Relaxed structures: OsRh on amorphous Al2O3

The learned potential PET-MAD made the oxide and the electrode by melting and quenching. DFT then relaxed the atoms toward forces of 0.1 eV/Å.

A periodic stack of oxide and electrode (Al58O87Os44Rh43), relaxed in r2SCAN:
232
Lattice="10.5 0 0 0 10.5 0 0 0 28.0859" pbc="T T T"
O 0.621 6.965 0.239
Al 1.383 3.246 0.349
O 8.877 6.009 0.304
O 6.264 6.928 0.321
O 4.17 10.45 0.284
O 8.661 8.593 0.449
Al 8.202 10.406 0.413
Al 4.504 1.578 0.598
O 3.153 2.772 0.567
O 10.436 4.179 0.928
Al 4.925 6.031 1.016
O 1.609 9.672 0.977
O 0.742 1.715 1.324
O 3.323 6.692 1.325
Al 7.208 8.037 1.262
O 6.714 9.659 1.449
Al 10.262 5.847 1.537
Al 8.99 2.631 1.751
O 8.357 0.934 1.877
O 5.601 1.679 1.978
O 7.62 3.727 2.336
O 5.572 5.287 2.432
Al 6.708 0.369 2.707
Al 1.826 9.738 2.699
O 0.96 6.419 2.762
Al 2.634 6.755 2.937
O 7.169 7.285 2.854
Al 7.474 5.427 2.987
Al 0.765 1.528 3.106
Al 6.238 2.88 3.099
O 9.219 5.786 3.123
O 2.492 0.766 3.318
O 9.999 2.779 3.257
O 0.215 10.273 3.374
O 2.575 8.397 3.631
O 3.154 5.448 3.973
O 5.888 9.694 4.016
O 7.015 1.575 4.061
Al 4.976 5.213 4.122
O 4.938 3.419 4.153
Al 10.455 6.399 4.243
Al 6.399 7.991 4.263
O 6.886 5.031 4.632
O 5.077 6.916 4.753
O 1.172 2.184 4.939
Al 10.341 3.33 4.905
Al 10.429 9.724 5.029
Al 2.435 1.008 5.096
O 0.265 7.948 5.067
O 0.614 4.962 5.159
Al 2.306 8.461 5.486
Al 2.391 5.143 5.604
Al 5.151 10.299 5.569
O 9.035 0.031 5.741
O 4.087 1.236 5.668
Al 7.642 1.599 5.709
O 7.411 8.034 5.685
O 1.579 10.066 5.711
O 8.838 3.02 5.764
Al 4.736 2.914 5.854
O 4.057 8.982 6.048
Al 7.562 4.277 6.104
O 2.702 6.838 6.204
O 3.554 4.089 6.294
O 6.43 2.92 6.394
Al 4.472 7.275 6.439
O 6.618 0.241 6.453
Al 7.869 9.503 6.584
O 8.236 5.538 7.063
Al 7.371 7.029 7.379
O 5.659 6.656 7.487
O 8.033 8.556 7.995
Rh 1.718 6.598 8.467
Rh 5.517 4.832 9.165
Rh 8.411 5.253 9.286
Rh 1.632 8.992 9.641
Rh 4.418 9.054 9.574
Os 2.855 4.68 9.691
Rh 0.376 4.372 9.764
Rh 7.094 9.212 9.756
Rh 7.083 2.779 10.049
Os 4.438 2.701 10.227
Rh 0.463 0.771 10.36
Os 0.368 6.924 10.444
Os 3.006 0.452 10.476
Os 3.214 7.11 10.666
Rh 8.434 0.657 10.775
Os 8.348 7.43 10.828
Os 1.945 2.678 10.948
Rh 5.714 0.494 11.114
Os 6.997 4.988 11.3
Rh 5.759 7.367 11.325
Os 4.544 5.042 11.513
Os 10.024 9.155 11.473
Rh 9.473 5.301 11.739
Rh 9.892 2.729 11.942
Os 1.667 5.174 11.955
Os 3.947 9.232 12.22
Os 5.896 2.891 12.299
Rh 1.589 7.863 12.5
Rh 7.461 9.257 12.598
Os 3.717 1.435 12.656
Rh 1.463 10.475 12.896
Os 7.837 1.378 13.091
Os 3.837 6.731 13.203
Rh 7.595 6.695 13.21
Os 1.453 2.491 13.459
Rh 3.625 3.916 13.61
Rh 7.977 4.01 13.561
Rh 9.949 7.276 13.689
Os 5.675 0.247 13.868
Rh 9.578 10.038 13.96
Rh 10.418 4.541 14.061
Os 5.605 8.226 14.159
Os 5.841 5.252 14.283
Os 1.773 6.156 14.512
Os 9.661 2.097 14.595
Os 3.359 9.92 14.627
Os 6.162 2.633 14.806
Os 1.169 8.712 14.957
Os 7.933 8.28 15.269
Rh 3.802 1.777 15.364
Os 1.259 0.789 15.496
Rh 7.672 0.532 15.705
Rh 1.786 3.601 15.829
Os 3.873 5.243 15.817
Os 8.045 5.665 15.79
Rh 3.453 7.733 15.908
Rh 10.301 6.924 16.262
Os 5.484 9.666 16.286
Os 8.053 3.047 16.379
Os 5.944 7.043 16.491
Rh 9.871 9.499 16.608
Os 10.133 4.381 16.822
Os 6.027 4.344 16.876
Os 9.791 1.493 17.199
Rh 3.209 0.059 17.276
Os 5.842 1.734 17.29
Rh 1.957 6.062 17.323
Os 3.726 3.305 17.514
Os 1.567 8.523 17.589
Os 8.289 7.586 17.764
Os 1.658 1.975 18.205
Rh 8.044 10.2 18.292
Rh 4.417 5.693 18.369
Rh 4.032 8.293 18.36
Rh 8.039 4.886 18.458
Rh 10.268 6.103 18.769
Rh 7.906 2.169 19
Rh 5.635 10.118 19.002
Os 10.097 8.827 19.143
Rh 5.649 3.44 19.244
Os 10.206 3.367 19.161
Rh 6.299 7.427 19.178
Rh 2.149 4.307 19.303
Os 3.962 1.514 19.361
Rh 2.044 10.195 19.498
Os 10.139 0.756 19.564
Rh 1.526 2.053 20.696
O 2.172 6.092 20.76
O 5.27 1.933 20.945
O 7.718 4.665 20.971
O 10.041 7.891 20.986
O 4.981 4.472 21.092
O 7.076 7.289 21.298
Al 6.425 0.608 21.508
Al 9.322 4.218 21.507
Al 3.597 5.5 21.542
Al 6.37 5.644 21.468
Al 0.792 6.761 21.595
Al 8.503 8.263 21.789
O 7.431 9.661 21.857
O 4.761 6.802 22.131
Al 5.834 8.498 22.098
Al 5.647 3.183 22.282
O 10.384 5.443 22.384
O 5.026 10.123 22.363
O 7.017 1.942 22.66
O 2.913 4.798 23.104
O 1.445 7.544 23.078
O 6.152 4.839 23.186
O 9.076 3.658 23.282
O 4.503 2.477 23.477
O 8.954 7.774 23.454
Al 4.118 0.334 23.695
O 6.233 7.979 23.747
O 2.49 1.166 24.002
Al 8.073 2.421 23.99
Al 2.78 3.089 23.98
Al 2.349 6.253 23.986
Al 5.539 6.326 23.955
Al 10.342 4.728 24.097
O 1.052 3.386 24.349
Al 0.013 7.733 24.372
O 3.292 9.338 24.533
O 3.921 6.616 24.788
Al 7.71 7.877 24.81
O 0.269 9.531 24.768
O 0.806 6.114 24.894
Al 1.865 10.291 24.936
O 9.375 1.501 24.959
O 5.14 0.652 25.147
Al 5.136 2.415 25.26
O 6.908 2.664 25.313
O 7.777 9.641 25.29
O 6.757 6.4 25.424
Al 0.04 2.706 25.622
O 3.643 3.385 25.566
Al 4.049 8.171 25.616
Al 9.365 10.331 25.609
O 9.676 4.224 25.898
O 9.319 7.622 25.883
Al 6.258 10.179 26.103
O 5.457 8.701 26.398
O 1.917 10.448 26.689
O 0.897 2.247 27.034
Al 6.367 5.817 26.984
O 2.921 7.898 27.022
Al 7.087 2.556 27.146
O 7.076 0.693 27.314
O 5.241 2.54 27.297
Al 3.729 3.821 27.265
O 7.225 4.377 27.284
O 9.708 0.033 27.361
O 4.721 5.271 27.525
Al 8.999 4.386 27.553
O 2.177 4.763 27.61
Al 9.584 7.448 27.58
Al 2.881 9.51 27.833
Al 0.778 0.624 27.945
Al 2.245 6.495 27.893
O 8.671 2.672 28.053

A periodic stack of oxide and electrode (Al58O87Os44Rh43), relaxed in r2SCAN:
232
Lattice="10.5 0 0 0 10.5 0 0 0 27.6491" pbc="T T T"
O 9.586 1.404 0.005
O 6.741 2.897 0.264
O 2.067 2.149 0.46
O 6.431 7.983 0.466
O 1.826 10.261 0.494
Al 1.778 8.404 0.618
Al 7.91 1.655 0.794
O 3.692 8.454 0.864
Al 10.489 10.444 0.878
O 4.735 4.077 1.135
Al 6.55 4.587 1.159
O 10.402 3.609 1.26
Al 1.029 5.08 1.291
O 1.832 6.805 1.423
O 0.171 8.751 1.582
Al 2.209 1.072 1.895
O 9.967 5.853 1.927
Al 6.739 7.707 2.223
O 6.269 6.033 2.284
O 0.497 0.874 2.435
O 8.287 1.179 2.385
O 7.579 4.031 2.467
Al 9.304 4.291 2.491
Al 3.77 3.824 2.619
O 2.275 4.758 2.638
Al 10.058 7.465 2.598
Al 4.02 8.805 2.564
O 3.27 2.166 2.973
O 8.341 7.871 2.982
O 5.731 8.981 2.999
O 3.183 10.262 3.024
Al 2.256 6.456 3.086
Al 9.639 1.525 3.405
O 3.682 7.329 3.536
O 9.743 3.273 3.882
Al 6.699 4.982 3.904
O 0.81 7.07 3.878
O 4.85 4.301 3.971
Al 3.703 1.01 4.246
O 8.509 5.632 4.381
O 5.492 0.955 4.663
Al 7.99 7.333 4.746
Al 5.918 9.726 4.666
O 6.31 6.672 4.805
O 9.386 0.683 4.958
Al 4.625 7.112 5.096
O 7.212 3.707 5.199
O 7.418 9.105 5.228
O 2.281 3.7 5.311
Al 9.091 4.213 5.321
Al 3.878 4.278 5.539
O 4.534 8.878 5.488
Al 0.524 6.987 5.647
O 9.512 7.919 5.578
Al 9.036 9.604 5.722
O 2.994 0.62 5.843
Al 6.207 2.352 5.759
O 0.127 5.284 6.043
O 3.897 5.92 6.069
O 1.77 8.124 6.225
O 4.61 2.855 6.383
O 9.843 3.008 6.525
Al 1.022 3.75 6.494
Al 3.047 9.377 6.488
Al 9.039 1.47 6.624
O 7.315 1.635 6.886
Al 3.342 1.802 7.272
O 9.38 10.35 7.258
O 1.907 2.772 7.713
Rh 6.638 7.494 8.132
Rh 1.822 7.38 8.272
Os 4.2 7.591 8.627
Rh 8.023 9.705 8.71
Rh 2.873 9.876 8.888
Rh 9.951 8.181 9.017
Rh 6.981 1.617 9.088
Os 5.541 9.727 9.08
Rh 4.321 1.358 9.557
Rh 1.757 1.755 9.719
Rh 10.157 3.327 9.703
Rh 8.328 6.152 9.712
Rh 3.435 3.922 9.754
Os 0.285 5.849 9.823
Rh 5.45 5.902 9.953
Rh 10.035 0.177 10.284
Rh 7.198 4.015 10.251
Rh 2.854 6.346 10.564
Os 6.904 8.013 10.609
Os 1.328 8.588 10.662
Os 4.136 8.594 10.863
Os 7.339 10.443 10.981
Os 8.606 2.125 11.295
Rh 5.969 2.029 11.472
Os 1.449 4.271 11.485
Os 9.373 8.315 11.575
Os 3.253 2.421 11.75
Os 4.844 4.365 11.849
Os 9.421 4.574 11.792
Os 2.616 10.493 11.766
Rh 0.66 1.852 12.158
Os 0.694 6.602 12.18
Os 7.743 6.357 12.396
Rh 5.225 6.887 12.449
Rh 5.124 10.291 12.57
Os 9.198 0.124 12.764
Rh 7.094 3.855 12.934
Rh 2.951 5.516 13.227
Os 7.312 8.842 13.185
Os 0.842 9.239 13.161
Rh 3.284 8.383 13.299
Rh 9.262 2.736 13.837
Rh 4.875 2.207 13.861
Rh 2.312 2.894 14.14
Os 0.296 4.892 14.092
Rh 9.409 7.265 14.097
Rh 7.171 0.788 14.309
Os 3.121 0.247 14.37
Rh 5.157 4.84 14.429
Os 0.491 0.97 14.601
Os 6.591 6.927 14.769
Rh 1.452 7.302 14.83
Os 5.316 9.272 14.882
Os 8.373 4.993 15.005
Os 9.185 9.608 15.09
Os 4.052 7.02 15.427
Os 6.777 3.066 15.582
Os 2.375 5.055 15.769
Os 0.367 3.131 16.03
Os 1.143 9.522 16.116
Os 8.869 1.555 16.181
Os 4.133 3.244 16.191
Rh 5.046 0.91 16.265
Os 2.233 1.405 16.583
Os 10.42 5.774 16.571
Rh 7.201 9.93 16.593
Os 8.406 7.459 16.7
Os 3.608 9.226 16.845
Os 6.731 5.404 16.962
Os 5.846 7.812 17.222
Os 2.194 7.106 17.342
Rh 8.74 3.896 17.416
Rh 4.236 5.462 17.597
Os 9.728 10.079 17.679
Os 2.037 3.675 17.897
Rh 6.042 3.146 18.026
Rh 10.462 1.975 18.249
Rh 10.424 7.669 18.381
Rh 7.71 1.159 18.494
Rh 3.862 1.866 18.485
Rh 1.794 10.14 18.529
Rh 5.394 10.073 18.523
Os 7.795 8.898 18.758
Os 0.131 4.968 19.022
Rh 8.198 6.22 18.973
Rh 3.937 7.871 18.994
Rh 2.395 5.697 19.525
Al 3.052 0.985 20.595
O 4.438 2.392 20.593
O 7.317 1.528 20.69
O 7.317 9.178 20.715
O 1.846 10.222 20.73
O 9.886 4.013 20.869
O 4.197 5.084 20.939
Al 8.689 2.704 21.086
Al 8.398 0.007 21.198
O 9.78 1.31 21.162
O 2.043 2.378 21.295
O 4.495 0.051 21.358
Al 5.669 1.422 21.373
Al 7.196 7.515 21.376
Al 3.428 3.589 21.455
O 5.281 7.651 21.556
Al 0.471 0.115 21.656
Al 0.817 3.55 21.812
O 9.759 9.362 21.842
O 6.936 5.699 21.999
Al 5.166 5.953 22.028
O 1.969 4.84 22.117
Al 4.422 9.041 22.247
O 8.162 3.117 22.772
O 7.941 0.169 22.924
O 5.878 2.006 22.978
O 7.709 7.928 23.088
Al 7.887 4.819 23.225
O 3.753 3.435 23.272
O 2.967 9.02 23.312
O 0.851 0.423 23.39
O 0.414 3.189 23.526
Al 8.96 9.187 23.46
Al 2.952 4.972 23.571
O 4.488 5.906 23.72
O 5.347 9.364 23.729
Al 7.498 1.638 23.829
O 9.317 5.404 24.094
Al 1.484 9.454 24.158
Al 0.216 1.699 24.444
Al 4.827 2.453 24.382
Al 6.679 8.503 24.432
O 10.469 8.575 24.388
Al 0.224 4.543 24.645
O 6.994 4.839 24.776
O 1.802 5.391 24.835
Al 3.93 9.897 24.756
O 3.771 1.152 24.923
O 9.049 1.351 24.914
O 8.027 9.362 25.177
O 6.353 1.603 25.27
Al 5.349 5.535 25.32
O 6.242 7.217 25.605
O 2.332 9.854 25.641
O 4.758 3.825 25.786
O 1.155 1.922 25.887
Al 8.475 5.076 25.871
O 9.883 3.991 26.13
Al 10.241 8.086 26.087
O 4.985 9.47 26.211
Al 8.716 0.206 26.28
O 9.003 6.857 26.355
Al 2.289 6.019 26.476
O 4.035 6.482 26.477
Al 5.773 0.537 26.56
Al 2.556 0.993 26.655
O 1.325 7.532 26.694
Al 7.394 7.107 26.968
O 9.912 9.572 26.956
Al 4.802 7.994 27.193
O 7.262 5.383 27.329
O 7.297 0.31 27.404
O 4.42 1.357 27.379
Al 0.508 2.903 27.364
Al 5.002 3.02 27.384
O 1.633 4.685 27.354

A periodic stack of oxide and electrode (Al58O87Os44Rh43), relaxed in r2SCAN:
232
Lattice="10.5 0 0 0 10.5 0 0 0 28.1976" pbc="T T T"
O 8.638 8.849 0.069
O 6.358 0.522 0.323
O 0.922 1.185 0.307
O 6.04 7.894 0.423
O 8.572 2.352 0.49
Al 6.789 6.342 0.623
Al 6.961 9.355 0.652
Al 9.754 7.655 0.762
Al 10.101 1.911 1.205
Al 3.744 6.509 1.217
Al 2.406 1.883 1.303
O 5.288 5.48 1.333
Al 2.291 9.23 1.437
O 8.327 6.804 1.598
Al 7.405 1.374 1.746
O 0.782 8.17 1.692
O 3.408 3.228 2.001
O 2.602 0.319 2.243
O 6.309 2.665 2.178
O 3.545 8.118 2.165
Al 5.094 3.857 2.275
O 2.491 5.705 2.289
O 7.308 10.034 2.28
O 0.896 2.57 2.378
O 9.182 1.31 2.612
Al 1.385 6.932 2.936
O 10.355 6.163 3.306
Al 8.604 6.494 3.262
Al 2.704 4.088 3.427
Al 10.425 1.794 3.746
O 4.456 4.601 3.822
Al 7.257 9.491 3.942
Al 2.626 0.706 3.99
O 8.257 4.906 3.961
Al 3.942 8.292 4.011
O 8.39 7.988 4.176
O 5.801 8.468 4.197
O 2.052 7.849 4.281
O 2.985 2.382 4.441
O 0.916 0.511 4.514
Al 10.201 4.862 4.534
O 1.555 4.809 4.706
O 3.687 9.985 4.671
O 7.479 0.389 4.947
O 10.147 3.091 4.861
Al 4.708 5.322 5.393
O 4.21 7.033 5.366
O 5.729 2.722 5.633
Al 7.778 4.788 5.699
Al 4.045 2.593 5.887
O 6.345 5.822 5.871
O 9.302 5.87 5.931
Al 5.861 7.715 5.865
Al 8.953 7.659 5.869
Al 7.081 1.707 6.032
Al 1.563 7.893 5.995
O 10.397 8.621 5.985
Al 0.54 10.299 6.161
O 8.179 3.189 6.43
O 3.619 4.299 6.418
Al 1.912 4.862 6.499
Al 3.76 10.049 6.505
O 7.469 8.235 6.607
Al 9.917 2.72 6.651
O 2.093 9.46 6.659
O 10.172 1.049 6.899
O 3.6 1.23 6.877
O 5.198 9.119 6.9
O 1.687 6.507 6.974
O 0.734 3.767 7.228
O 7.019 0.782 7.564
Al 6.8 9.499 7.764
Rh 3.105 1.247 8.973
Rh 3.775 4.273 9.077
Rh 8.914 7.022 9.094
Rh 6.149 6.549 9.154
Os 1.014 3.826 9.296
Rh 1.404 6.773 9.26
Rh 6.796 3.963 9.36
Os 7.232 1.334 9.523
Rh 10.421 9.11 9.604
Rh 0.453 1.234 9.783
Rh 2.46 9.227 9.785
Rh 5.122 9.221 9.91
Os 7.849 9.211 10.051
Os 9.201 3.069 10.184
Os 5.01 2.276 10.251
Os 10.181 5.411 10.58
Os 4.075 6.951 10.551
Rh 2.433 2.678 11.023
Os 7.703 5.652 10.993
Os 2.315 5.193 11.09
Rh 5.082 4.683 11.246
Os 8.869 0.733 11.284
Os 3.673 0.418 11.369
Rh 9.428 7.746 11.559
Os 6.547 7.757 11.569
Rh 6.317 0.055 11.787
Rh 0.853 10.095 11.846
Rh 7.059 2.623 11.881
Os 1.909 7.726 11.858
Rh 0.208 2.248 12.343
Os 4.32 8.711 12.407
Os 8.947 4.215 12.705
Os 4.542 2.57 12.813
Rh 3.875 6.194 13.049
Os 0.429 5.888 13.059
Os 2.33 1.293 13.273
Os 6.409 4.926 13.346
Rh 8.573 9.75 13.308
Os 2.368 3.981 13.426
Os 8.29 6.613 13.615
Os 0.093 8.29 13.844
Os 8.663 1.956 13.859
Os 2.332 9.367 13.947
Os 6.376 8.553 14.047
Rh 4.886 0.259 14.128
Rh 0.164 0.413 14.411
Os 6.272 2.507 14.666
Os 0.149 3.695 14.664
Os 4.463 4.52 14.894
Rh 4.079 7.883 15.146
Rh 8.138 4.352 15.231
Rh 2.208 5.961 15.15
Rh 3.456 2.204 15.306
Os 7.413 0.141 15.462
Os 10.136 6.216 15.596
Os 6.35 6.425 15.558
Rh 8.384 8.158 15.709
Os 1.337 8.396 16.147
Rh 3.329 10.171 16.248
Os 1.043 1.719 16.444
Os 9.021 2.065 16.386
Os 5.831 9.008 16.602
Rh 5.444 1.259 16.733
Rh 9.772 10.11 16.737
Os 2.409 3.942 16.822
Rh 6.093 4.002 16.959
Os 4.189 5.899 17.032
Os 10.33 4.112 17.279
Os 8.219 5.812 17.411
Os 1.546 6.221 17.689
Os 9.944 7.7 17.772
Os 3.304 8.222 17.944
Rh 3.095 1.742 18.011
Rh 7.617 0.755 18.06
Rh 1.553 10.106 18.092
Os 8.181 3.384 18.473
Rh 7.807 8.697 18.455
Rh 5.627 7.42 18.583
Rh 10.251 1.66 18.652
Os 4.139 3.926 18.69
Rh 5.069 10.034 18.773
Rh 5.659 2.122 19.213
Rh 1.585 3.746 19.197
Rh 6.332 5.077 19.353
Rh 10.033 5.65 19.352
Rh 3.431 6.113 19.52
Rh 1.285 7.942 19.553
Al 8.617 10.106 20.533
O 9.774 1.038 20.816
O 0.074 9.199 20.919
Al 8.401 2.41 20.965
O 6.848 6.183 21.336
O 7.443 0.802 21.356
O 2.685 10.37 21.353
Al 0.822 0.287 21.515
O 4.908 1.682 21.513
O 9.642 6.27 21.451
O 3.285 6.976 21.472
O 1.512 2.149 21.58
O 7.116 3.615 21.643
O 5.311 9.138 21.575
Al 3.496 8.774 21.682
O 9.492 3.639 21.826
Al 6.606 7.837 21.845
O 8.17 8.729 21.776
Al 3.157 1.577 21.873
O 3.811 4.054 21.904
Al 8.233 5.101 21.878
Al 9.793 7.966 21.873
Al 5.425 3.378 22.02
Al 5.93 0.291 22.062
Al 0.6 3.401 22.454
Al 3.002 5.495 22.461
O 1.266 5.062 22.799
O 0.838 10.455 23.304
O 0.227 7.772 23.416
O 3.161 8.535 23.434
O 8.547 5.74 23.606
Al 10.4 6.024 23.613
O 6.181 7.643 23.633
O 3.155 1.585 23.663
O 5.633 0.329 23.791
O 5.564 3.203 23.785
O 3.903 5.831 24.016
O 0.544 2.779 24.108
Al 4.439 7.526 24.235
Al 1.512 8.883 24.244
Al 1.574 1.173 24.424
Al 4.685 1.83 24.57
Al 7.328 6.602 24.628
Al 4.968 4.543 24.819
O 0.172 5.505 25.331
O 6.18 5.594 25.392
Al 5.722 9.931 25.359
O 2.099 10.16 25.432
O 3.963 3.32 25.603
Al 0.382 3.618 25.701
O 1.889 7.584 25.657
O 4.572 8.525 25.725
O 8.512 7.217 25.846
O 7.264 9.634 25.961
O 4.916 0.84 26.066
O 1.423 1.939 26.146
O 10.235 9.84 26.417
O 9.295 3.842 26.492
Al 8.75 8.977 26.455
Al 9.205 5.722 26.642
Al 1.473 6.187 26.742
Al 3.067 8.403 26.71
Al 2.776 2.96 26.779
Al 1.174 0.159 26.949
O 1.709 4.368 26.865
O 6.268 3.001 27.219
Al 7.858 3.503 27.529
Al 5.329 1.62 27.592
O 10.435 6.536 27.733
O 7.791 5.299 27.793
O 2.987 6.852 27.806
O 2.392 9.539 27.912
O 3.539 1.988 28.042

A periodic stack of oxide and electrode (Al58O87Os44Rh43), relaxed in r2SCAN:
232
Lattice="10.5 0 0 0 10.5 0 0 0 27.6521" pbc="T T T"
O 8.436 5.562 0.209
O 7.448 3.03 0.268
Al 4.345 5.004 0.485
O 7.644 0.296 0.594
Al 7.164 6.772 0.639
O 5.438 6.271 0.84
O 4.814 3.275 0.858
O 2.612 5.235 0.924
O 3.289 8.3 1.147
O 3.981 0.595 1.172
Al 1.708 7.28 1.239
O 0.151 6.113 1.401
Al 2.4 9.954 1.354
Al 0.24 1.894 1.471
O 6.669 8.376 1.461
Al 6.424 3.063 1.732
Al 4.91 7.975 1.841
O 1.105 3.312 1.903
O 1.021 8.834 1.943
O 1.573 0.882 2.099
Al 8.015 0.549 2.375
O 7.742 6.397 2.447
O 6.408 1.452 2.524
Al 1.62 4.897 2.536
O 8.839 9.473 2.49
O 9.372 1.728 2.57
Al 4.848 0.652 2.683
Al 9.513 5.971 2.78
O 2.144 6.608 2.929
Al 7.755 8.182 2.924
O 4.95 9.468 3.022
Al 2.22 2.306 3.141
O 6.542 4.093 3.152
Al 10.413 8.968 3.306
O 2.904 3.972 3.444
O 5.035 7.049 3.383
O 3.719 1.446 3.749
Al 6.193 5.785 3.726
O 0.08 4.954 3.754
O 9.446 7.474 3.783
Al 9.921 1.418 4.274
O 8.105 0.627 4.439
O 1 2.2 4.419
Al 2.616 7.101 4.519
O 10.382 10.202 4.505
O 7.069 8.251 4.589
Al 5.324 8.801 4.633
O 7.509 5.652 5.021
Al 3.497 4.333 5.08
O 5.124 4.959 5.074
O 1.293 8.204 5.062
Al 6.645 3.937 5.19
O 3.757 8.27 5.341
Al 8.461 7.118 5.399
O 5.395 0.002 5.463
Al 4.093 1.431 5.528
Al 0.517 5.019 5.482
O 2.258 5.602 5.465
Al 6.902 1.24 5.611
O 5.628 2.455 5.616
O 8.033 2.936 5.717
Al 9.107 10.259 5.879
O 3.065 2.892 5.983
O 2.589 0.472 6.149
Al 2.467 9.228 6.134
Al 1.418 2.073 6.197
O 9.994 6.268 6.165
O 10.074 1.305 6.251
O 9.179 8.561 6.329
O 0.343 3.629 6.552
Al 0.263 7.793 6.567
O 7.745 0.363 6.907
Al 9.24 2.746 7.041
O 1.583 8.489 7.476
Rh 5.597 10.111 7.751
Rh 5.683 2.369 8.423
Rh 2.344 1.238 8.674
Os 7.899 0.906 8.904
Rh 0.586 3.406 8.867
Rh 5.039 7.267 8.992
Rh 8.184 3.684 9.107
Rh 7.778 6.677 9.104
Rh 3.286 3.987 9.287
Rh 2.213 6.834 9.264
Rh 9.273 8.94 9.406
Rh 1.554 9.36 9.435
Os 6.774 9.066 9.605
Os 4.085 9.692 9.601
Os 10.284 0.921 9.742
Rh 5.898 4.697 10.036
Os 10.21 6.665 10.209
Os 4.275 1.621 10.359
Os 6.731 2.211 10.734
Os 1.861 2.407 10.874
Os 3.853 6.051 10.929
Os 1.481 4.949 10.95
Rh 9.732 3.255 11.111
Os 8.312 5.413 11.22
Os 6.311 7.008 11.197
Os 8.374 0.107 11.307
Os 0.168 9.432 11.511
Os 5.754 10.293 11.512
Rh 2.554 10.393 11.641
Os 3.948 3.741 11.869
Rh 1.802 7.586 11.872
Os 8.645 8.014 12.003
Rh 4.227 8.351 11.969
Os 0.098 1.216 12.396
Rh 6.517 4.191 12.669
Rh 10.316 6.015 12.742
Os 5.46 1.834 12.95
Os 8.13 2.099 13.054
Rh 0.765 3.673 13.238
Os 2.551 5.543 13.317
Os 5.108 6.364 13.43
Os 6.424 8.653 13.431
Rh 2.664 1.853 13.454
Os 7.808 6.332 13.786
Rh 4.126 10.219 13.839
Rh 1.331 9.711 13.934
Rh 8.681 10.12 13.85
Os 3.161 7.845 14.31
Os 4.276 3.851 14.379
Os 9.937 7.883 14.422
Rh 9.009 4.05 14.507
Os 0.283 1.657 14.848
Os 6.575 2.9 14.993
Rh 6.355 0.182 15.136
Os 0.722 5.572 15.249
Os 2.11 3.356 15.534
Os 5.995 5.325 15.638
Os 7.863 8.442 15.629
Os 4.196 1.54 15.763
Rh 8.579 1.581 15.846
Rh 5.317 7.91 15.765
Rh 3.229 5.794 16.005
Os 1.362 7.888 16.125
Os 10.231 9.892 16.141
Os 8.856 6.061 16.153
Rh 3.286 9.619 16.223
Os 1.701 1.016 16.726
Rh 10.278 3.741 16.876
Os 7.792 3.874 17.022
Rh 4.449 3.691 17.231
Os 6.149 1.799 17.386
Rh 8.097 10.304 17.687
Rh 1.163 5.978 17.835
Rh 5.391 9.834 17.752
Os 5.541 6.007 17.95
Rh 3.55 7.64 17.939
Os 7.034 8.044 17.923
Rh 9.641 7.952 17.882
Os 1.966 3.331 18.063
Rh 1.384 9.38 18.214
Rh 3.751 1.436 18.355
Os 7.962 5.898 18.534
Rh 8.722 2.152 18.563
Rh 0.672 1.414 18.94
Rh 3.368 5.19 19.001
Rh 6.355 3.73 19.135
Rh 6.554 0.896 19.621
O 9.021 5.922 20.213
Al 9.553 7.674 20.403
O 10.234 0.483 20.763
O 0.685 8.063 21.158
Al 0.974 9.849 21.223
O 7.114 4.26 21.337
Al 8.898 4.587 21.334
O 2.645 10.456 21.271
O 7.326 1.587 21.475
O 8.405 8.341 21.504
Al 9.06 1.414 21.641
O 9.8 3.076 21.639
O 4.64 2.675 21.708
Al 3.268 1.502 21.761
O 0.56 5.476 21.927
O 5.832 7.057 22.024
O 2.258 2.945 22.151
Al 6.327 2.867 22.251
Al 1.577 6.897 22.338
Al 0.775 3.801 22.366
O 3.174 5.624 22.53
Al 3.752 3.967 22.641
O 3.025 8.066 22.612
Al 7.087 8.31 22.59
Al 6.899 5.696 22.698
O 8.645 5.302 22.923
Al 4.325 6.925 22.95
O 0.999 10.005 23.056
Al 2.772 9.707 23.229
O 5.629 4.57 23.282
O 3.656 0.744 23.402
O 8.977 0.793 23.379
O 6.499 9.696 23.392
O 6.243 1.968 23.899
O 7.364 7.106 23.917
Al 9.992 5.745 24
Al 7.308 0.529 24.092
O 0.362 4.126 24.051
O 0.739 7.1 24.053
Al 10.427 0.236 24.189
O 3.86 3.401 24.37
Al 4.558 1.789 24.48
O 4.812 6.644 24.679
Al 4.847 4.825 25.029
O 2.754 9.1 25.004
O 0.61 1.631 25.108
Al 6.505 6.929 25.396
Al 10.411 3.248 25.468
Al 1.171 8.212 25.457
O 9.28 5.648 25.616
O 0.141 9.7 25.618
O 7.592 0.316 25.845
O 8.725 2.939 25.853
O 6.447 5.121 25.904
O 4.352 1.118 26.09
Al 3.736 9.86 26.298
O 3.762 4.734 26.488
Al 0.887 0.647 26.576
Al 7.945 4.399 26.579
O 7.316 7.773 26.74
O 0.531 4.325 26.789
O 5.218 9.22 26.811
O 0.996 7.241 26.982
Al 8.249 1.56 27.068
Al 6.899 9.555 27.129
O 2.307 2.4 27.25
Al 2.188 4.135 27.187
Al 10.171 5.92 27.203
O 2.201 10.195 27.241
O 10.095 1.353 27.58
Al 3.921 1.894 27.649
